Relaxed structures: Zn0.75Mg0.25Te/Zn0.75Mg0.25S0.125Te0.875 on ZnTe(001)

Each layer is strained to the substrate's lattice, and an alloy is one quasirandom cell.

A superlattice of the two layers (Mg11S4Te44Zn37), relaxed in r2SCAN:
96
Lattice="8.6083 0 0 0 8.6083 0 0 0 37.0856" pbc="T T T"
Zn 4.218 0.156 0.69
Mg 4.258 4.101 0.695
Zn 0.061 0.022 0.756
Zn 0.03 4.289 0.846
Te 6.445 0.054 2.223
Te 2.151 0.056 2.343
Te 6.492 4.297 2.346
Te 2.112 4.289 2.418
Zn 6.478 6.51 3.803
Zn 6.511 2.147 3.875
Zn 2.102 2.156 3.945
Zn 2.147 6.491 3.852
Te 4.317 6.482 5.32
Te 4.322 2.159 5.365
Te 0.008 6.478 5.424
Te 8.597 2.149 5.52
Zn 0.024 4.343 7.035
Mg 4.289 4.339 7.04
Zn 0.024 8.581 7.036
Mg 4.286 8.605 7.052
Te 6.531 4.381 8.638
Te 6.539 8.544 8.621
Te 2.07 0.007 8.706
Te 2.082 4.313 8.723
Mg 6.504 2.145 10.242
Zn 6.511 6.472 10.239
Zn 2.091 2.145 10.279
Zn 2.099 6.476 10.268
Te 4.318 6.532 11.728
Te 4.246 2.075 11.808
Te 0.049 2.148 11.948
Te 8.599 6.469 11.868
Zn 0.02 4.331 13.428
Mg 4.318 4.327 13.375
Zn 4.319 8.58 13.414
Zn 8.607 8.588 13.466
Te 2.112 4.328 15.003
Te 6.527 4.311 15.022
Te 2.169 8.581 14.966
Te 6.455 8.59 15.025
Zn 2.148 2.144 16.472
Zn 2.145 6.461 16.538
Zn 6.47 2.165 16.558
Zn 6.49 6.427 16.6
Te 4.262 2.182 18.035
Te 0.053 2.181 18.061
Te 0.053 6.425 18.139
Te 4.277 6.405 18.07
Zn 4.275 8.605 19.501
Zn 0.062 0.035 19.562
Zn 0.2 4.265 19.722
Zn 4.112 4.282 19.672
Te 6.451 0.046 20.974
Te 6.435 4.235 21.006
Te 2.185 0.008 21.108
S 2.186 4.26 21.132
Zn 2.155 6.288 22.459
Zn 2.264 2.265 22.566
Mg 6.469 6.456 22.572
Mg 6.253 2.124 22.759
S 4.162 2.088 24.067
Te 0.098 2.181 24.106
Te 4.21 6.493 24.106
Te 0.104 6.429 24.151
Zn 4.217 0.153 25.516
Mg 4.239 4.087 25.5
Zn 0.073 0.029 25.635
Zn 0.035 4.28 25.691
Te 6.425 0.101 27.066
Te 6.464 4.233 27.139
Te 2.176 0.025 27.206
Te 2.126 4.296 27.255
Zn 2.158 6.468 28.743
Mg 6.454 6.472 28.737
Zn 2.143 2.152 28.759
Zn 6.464 2.166 28.761
Te 0.029 2.18 30.302
Te 4.276 2.18 30.283
Te 0.093 6.426 30.381
Te 4.217 6.421 30.357
Zn 0.071 0.035 31.803
Zn 4.269 0.018 31.779
Zn 4.108 4.279 31.917
Zn 0.204 4.265 31.958
Te 6.459 0.046 33.223
Te 6.435 4.246 33.24
Te 2.179 0.027 33.373
S 2.186 4.253 33.378
Zn 2.16 6.285 34.691
Zn 2.266 2.273 34.838
Mg 6.459 6.456 34.822
Mg 6.238 2.135 34.991
S 4.167 2.104 36.332
Te 0.075 2.193 36.346
Te 0.108 6.422 36.376
Te 4.202 6.495 36.36
